Relaxed structures: P6422 TaSi2(10-10) on P42/mnm IrO2(110)

2 cells of TaSi2(10-10) on 3 of IrO2(110), with [0001] along [1-10]; the film is strained by −0.6% and −3.5% in the plane and +1.1% along its normal. The learned potential PET-MAD placed the film on the substrate, for up to three pairs of terminations. DFT then relaxed up to 6 Å on each side of the interface, with the rest of the substrate held and the rest of the film rigid, and the same atoms of each slab alone.

The interface (24 Ir, 48 O, 36 Si and 18 Ta atoms), relaxed in r2SCAN+rVV10:
126
Lattice="0 6.3217 0 -9.4765 0 0 0 0 38.4" pbc="T T F"
O -6.318 0.019 6.969
O -3.159 0.019 6.969
O 0 0.019 6.969
Ir -7.897 0.017 8.117
Ir -4.738 0.017 8.117
Ir -1.579 0.017 8.117
O -7.897 1.975 8.082
O -4.738 1.975 8.082
O -1.579 1.975 8.082
O -7.897 4.38 8.077
O -4.738 4.38 8.077
O -1.579 4.38 8.077
Ir -6.318 3.179 8.202
Ir -3.159 3.179 8.202
Ir 0 3.179 8.202
O -6.318 0.012 9.368
O -3.159 0.012 9.368
O -0.001 0.012 9.368
O -6.318 3.142 10.119
O -3.159 3.142 10.119
O -0.001 3.142 10.119
O -7.898 1.211 11.314
O -4.739 1.211 11.314
O -1.58 1.211 11.314
Ir -7.897 3.159 11.317
Ir -4.739 3.159 11.317
Ir -1.58 3.159 11.317
O -7.897 5.105 11.306
O -4.738 5.105 11.306
O -1.579 5.105 11.306
Ir -6.317 6.32 11.312
Ir -3.159 6.32 11.312
Ir 0 6.32 11.312
O -6.318 3.161 12.537
O -3.159 3.161 12.537
O 0 3.161 12.537
O -6.318 0 13.28
O -3.159 0 13.28
O 0 0 13.28
Ir -7.902 0.005 14.494
Ir -4.734 0.002 14.5
Ir -1.58 0 14.502
O -7.895 1.948 14.472
O -4.736 1.943 14.473
O -1.573 1.946 14.474
Ir -9.468 3.16 14.481
Ir -6.316 3.154 14.484
Ir -3.156 3.152 14.476
O -7.893 4.375 14.485
O -4.736 4.37 14.501
O -1.577 4.372 14.492
O -6.319 0.008 15.691
O -3.157 0.002 15.727
O -0.007 0.06 15.703
O -9.452 3.143 16.424
O -6.314 3.063 16.43
O -3.151 3.055 16.41
O -7.844 5.081 17.53
Ir -4.703 3.011 17.616
Ir -1.579 3.145 17.61
Ir -7.883 3.17 17.629
O -1.558 5.057 17.617
O -4.738 4.962 17.699
O -4.7 1.077 17.766
Ir -9.43 6.229 17.785
Ir -6.259 6.209 17.774
O -1.57 1.147 17.92
O -7.839 1.185 17.929
Ir -3.152 6.176 17.86
O -6.252 3.03 18.937
O -3.149 2.967 18.91
O -0.033 3.313 18.883
Ta -7.036 1.194 19.895
Ta -2.193 1.411 19.901
Si -8.948 5.8 20.041
Si -3.399 5.624 20.265
Si -0.702 3.451 20.447
Si -5.917 3.407 20.594
Si -4.593 1.351 21.139
Si -9.347 1.409 21.308
Ta -3.377 3.537 21.821
Ta -5.81 5.563 21.874
Ta -1.156 5.568 21.949
Ta -8.118 3.534 21.995
Si -6.976 1.367 22.696
Si -2.267 1.404 22.697
Si -8.135 5.631 23.314
Si -3.413 5.601 23.309
Si -5.848 3.494 23.367
Si -1.127 3.486 23.352
Ta -9.362 1.394 24.032
Ta -4.623 1.386 23.997
Si -8.106 3.514 24.636
Si -3.379 3.509 24.607
Si -5.882 5.605 24.627
Si -1.143 5.601 24.641
Si -6.992 1.391 25.321
Si -2.264 1.395 25.314
Ta -5.809 3.506 26.085
Ta -1.071 3.506 26.085
Ta -8.18 5.6 26.088
Ta -3.442 5.6 26.088
Si -9.366 1.393 26.86
Si -4.627 1.393 26.86
Si -8.221 3.485 27.492
Si -3.483 3.485 27.492
Si -5.769 5.619 27.491
Si -1.03 5.619 27.491
Ta -6.997 1.39 28.144
Ta -2.259 1.39 28.144
Si -5.72 3.491 28.778
Si -0.981 3.491 28.778
Si -8.271 5.611 28.781
Si -3.533 5.611 28.781
Si -9.363 1.39 29.64
Si -4.625 1.39 29.64
Ta -8.104 3.527 30.207
Ta -3.366 3.527 30.207
Ta -5.885 5.573 30.203
Ta -1.147 5.573 30.203
Si -6.994 1.388 30.994
Si -2.256 1.388 30.994
Si -5.609 3.271 31.447
Si -0.87 3.271 31.447
Si -8.384 5.829 31.453
Si -3.646 5.829 31.453

The strained slab of P6422 TaSi2(10-10) alone (36 Si and 18 Ta atoms), relaxed in r2SCAN+rVV10:
54
Lattice="0 6.3217 0 -9.4765 0 0 0 0 25.6" pbc="T T F"
Ta -6.988 1.42 7.078
Ta -2.249 1.42 7.078
Si -5.943 3.617 7.389
Si -1.205 3.617 7.389
Si -8.027 5.542 7.386
Si -3.289 5.542 7.386
Si -9.357 1.42 8.082
Si -4.619 1.42 8.082
Ta -8.189 3.521 8.919
Ta -3.451 3.521 8.919
Ta -5.785 5.642 8.919
Ta -1.047 5.642 8.919
Si -6.988 1.42 9.724
Si -2.25 1.42 9.724
Si -5.865 3.516 10.299
Si -1.127 3.516 10.299
Si -8.11 5.646 10.299
Si -3.372 5.646 10.299
Ta -9.357 1.42 11.014
Ta -4.619 1.42 11.014
Si -8.107 3.54 11.632
Si -3.369 3.54 11.632
Si -5.87 5.622 11.631
Si -1.131 5.622 11.631
Si -6.989 1.419 12.328
Si -2.251 1.419 12.328
Ta -5.803 3.534 13.082
Ta -1.064 3.534 13.082
Ta -8.174 5.627 13.085
Ta -3.435 5.627 13.085
Si -9.359 1.42 13.857
Si -4.62 1.42 13.857
Si -8.214 3.513 14.489
Si -3.476 3.513 14.489
Si -5.762 5.646 14.488
Si -1.024 5.646 14.488
Ta -6.99 1.418 15.141
Ta -2.252 1.418 15.141
Si -5.713 3.518 15.775
Si -0.975 3.518 15.775
Si -8.264 5.638 15.778
Si -3.526 5.638 15.778
Si -9.356 1.417 16.637
Si -4.618 1.417 16.637
Ta -8.098 3.554 17.203
Ta -3.359 3.554 17.203
Ta -5.878 5.6 17.2
Ta -1.14 5.6 17.2
Si -6.987 1.415 17.991
Si -2.249 1.415 17.991
Si -5.602 3.298 18.443
Si -0.864 3.298 18.443
Si -8.377 5.856 18.45
Si -3.639 5.856 18.45

The interface (24 Ir, 48 O, 36 Si and 18 Ta atoms), relaxed in r2SCAN+rVV10:
126
Lattice="0 6.3217 0 -9.4765 0 0 0 0 38.4" pbc="T T F"
O -6.318 0.019 6.932
O -3.159 0.019 6.932
O 0 0.019 6.932
O -7.897 1.975 8.045
O -4.738 1.975 8.045
O -1.579 1.975 8.045
O -7.897 4.38 8.04
O -4.738 4.38 8.04
O -1.579 4.38 8.04
Ir -7.897 0.017 8.08
Ir -4.738 0.017 8.08
Ir -1.579 0.017 8.08
Ir -6.318 3.179 8.165
Ir -3.159 3.179 8.165
Ir 0 3.179 8.165
O -6.318 0.012 9.331
O -3.159 0.012 9.331
O -0.001 0.012 9.331
O -6.318 3.142 10.082
O -3.159 3.142 10.082
O -0.001 3.142 10.082
O -7.898 1.211 11.277
O -4.739 1.211 11.277
O -1.58 1.211 11.277
Ir -7.897 3.159 11.28
Ir -4.739 3.159 11.28
Ir -1.58 3.159 11.28
O -7.897 5.105 11.269
O -4.738 5.105 11.269
O -1.579 5.105 11.269
Ir -6.317 6.32 11.275
Ir -3.159 6.32 11.275
Ir 0 6.32 11.275
O -6.318 3.161 12.5
O -3.159 3.161 12.5
O 0 3.161 12.5
O -6.318 0 13.243
O -3.159 0 13.243
O 0 0 13.243
O -7.895 1.944 14.415
O -4.735 1.945 14.411
O -1.579 1.949 14.413
Ir -6.314 3.146 14.447
Ir -9.471 3.151 14.44
Ir -3.162 3.154 14.443
Ir -7.907 0.002 14.463
Ir -4.728 0.005 14.465
Ir -1.58 0.004 14.457
O -7.894 4.368 14.461
O -4.738 4.37 14.464
O -1.58 4.373 14.464
O -6.322 0.032 15.671
O -3.139 0.105 15.657
O -0.018 0.102 15.662
O -6.305 2.941 16.388
O -9.464 3.028 16.374
O -3.172 3.034 16.374
O -4.748 5.041 17.33
O -7.867 4.928 17.358
O -1.595 5.02 17.397
Ir -7.898 2.965 17.572
Ir -4.74 3.115 17.575
Ir -1.574 3.101 17.573
Ir -6.335 6.157 17.707
O -7.922 1.018 17.829
Ir -9.443 6.1 17.794
Ir -3.183 6.153 17.807
O -4.762 1.145 18.052
O -1.53 1.099 18.317
O -3.143 3.201 18.81
O -0.003 3.26 18.806
O -6.308 2.781 19.045
Si -5.612 1.204 19.627
Si -9.273 4.76 19.72
Si -3.688 5.533 19.966
Si -1.295 1.306 20.078
Si -2.706 3.328 20.465
Si -7.255 3.402 20.51
Ta -6.157 5.578 21.311
Ta -8.453 1.239 21.404
Ta -3.672 1.242 21.544
Ta -1.526 5.44 21.526
Si -4.934 3.4 21.978
Si -0.223 3.323 22.085
Si -8.585 5.433 22.718
Si -6.026 1.303 22.775
Si -3.892 5.443 22.841
Si -1.3 1.264 22.858
Ta -7.328 3.357 23.474
Ta -2.58 3.366 23.495
Si -8.545 1.226 24.099
Si -6.112 5.492 24.093
Si -3.83 1.254 24.159
Si -1.335 5.464 24.163
Si -0.202 3.348 24.772
Si -4.97 3.37 24.762
Ta -6.14 1.244 25.575
Ta -1.402 1.244 25.575
Ta -8.508 5.472 25.572
Ta -3.769 5.472 25.572
Si -7.325 3.358 26.342
Si -2.587 3.358 26.342
Si -8.449 1.243 26.992
Si -3.71 1.243 26.992
Si -6.198 5.472 26.995
Si -1.46 5.472 26.995
Ta -4.957 3.355 27.613
Ta -0.218 3.355 27.613
Si -6.168 1.254 28.339
Si -1.43 1.254 28.339
Si -8.48 5.46 28.34
Si -3.742 5.46 28.34
Si -7.322 3.361 28.895
Si -2.584 3.361 28.895
Ta -8.489 1.266 29.709
Ta -3.751 1.266 29.709
Ta -6.155 5.45 29.713
Ta -1.417 5.45 29.713
Si -4.956 3.356 30.564
Si -0.218 3.356 30.564
Si -6.203 1.166 31.227
Si -1.465 1.166 31.227
Si -8.445 5.546 31.221
Si -3.707 5.546 31.221
Ta -7.327 3.355 31.516
Ta -2.589 3.355 31.516

The strained slab of P6422 TaSi2(10-10) alone (36 Si and 18 Ta atoms), relaxed in r2SCAN+rVV10:
54
Lattice="0 6.3217 0 -9.4765 0 0 0 0 25.6" pbc="T T F"
Si -5.958 1.499 7.055
Si -1.219 1.499 7.055
Si -8.691 5.223 7.054
Si -3.952 5.222 7.054
Si -7.326 3.36 7.582
Si -2.587 3.36 7.582
Ta -8.44 1.202 8.341
Ta -3.701 1.202 8.341
Ta -6.21 5.517 8.341
Ta -1.471 5.516 8.341
Si -4.956 3.359 9.002
Si -0.218 3.359 9.002
Si -6.053 1.276 9.752
Si -1.315 1.276 9.752
Si -8.596 5.442 9.751
Si -3.858 5.442 9.751
Ta -7.325 3.359 10.443
Ta -2.587 3.359 10.443
Si -8.565 1.247 11.058
Si -3.827 1.247 11.058
Si -6.084 5.47 11.058
Si -1.346 5.47 11.058
Si -4.956 3.359 11.722
Si -0.218 3.359 11.722
Ta -6.14 1.244 12.513
Ta -1.402 1.244 12.513
Ta -8.508 5.472 12.51
Ta -3.769 5.472 12.51
Si -7.326 3.358 13.28
Si -2.587 3.358 13.28
Si -8.449 1.244 13.929
Si -3.711 1.244 13.929
Si -6.199 5.472 13.932
Si -1.46 5.472 13.932
Ta -4.957 3.356 14.55
Ta -0.219 3.356 14.55
Si -6.168 1.254 15.276
Si -1.43 1.254 15.276
Si -8.48 5.46 15.277
Si -3.742 5.46 15.277
Si -7.322 3.361 15.832
Si -2.584 3.361 15.832
Ta -8.489 1.267 16.646
Ta -3.751 1.267 16.646
Ta -6.155 5.45 16.65
Ta -1.417 5.45 16.65
Si -4.956 3.357 17.501
Si -0.218 3.357 17.501
Si -6.204 1.167 18.164
Si -1.465 1.167 18.164
Si -8.445 5.546 18.158
Si -3.707 5.546 18.158
Ta -7.328 3.355 18.453
Ta -2.59 3.355 18.453
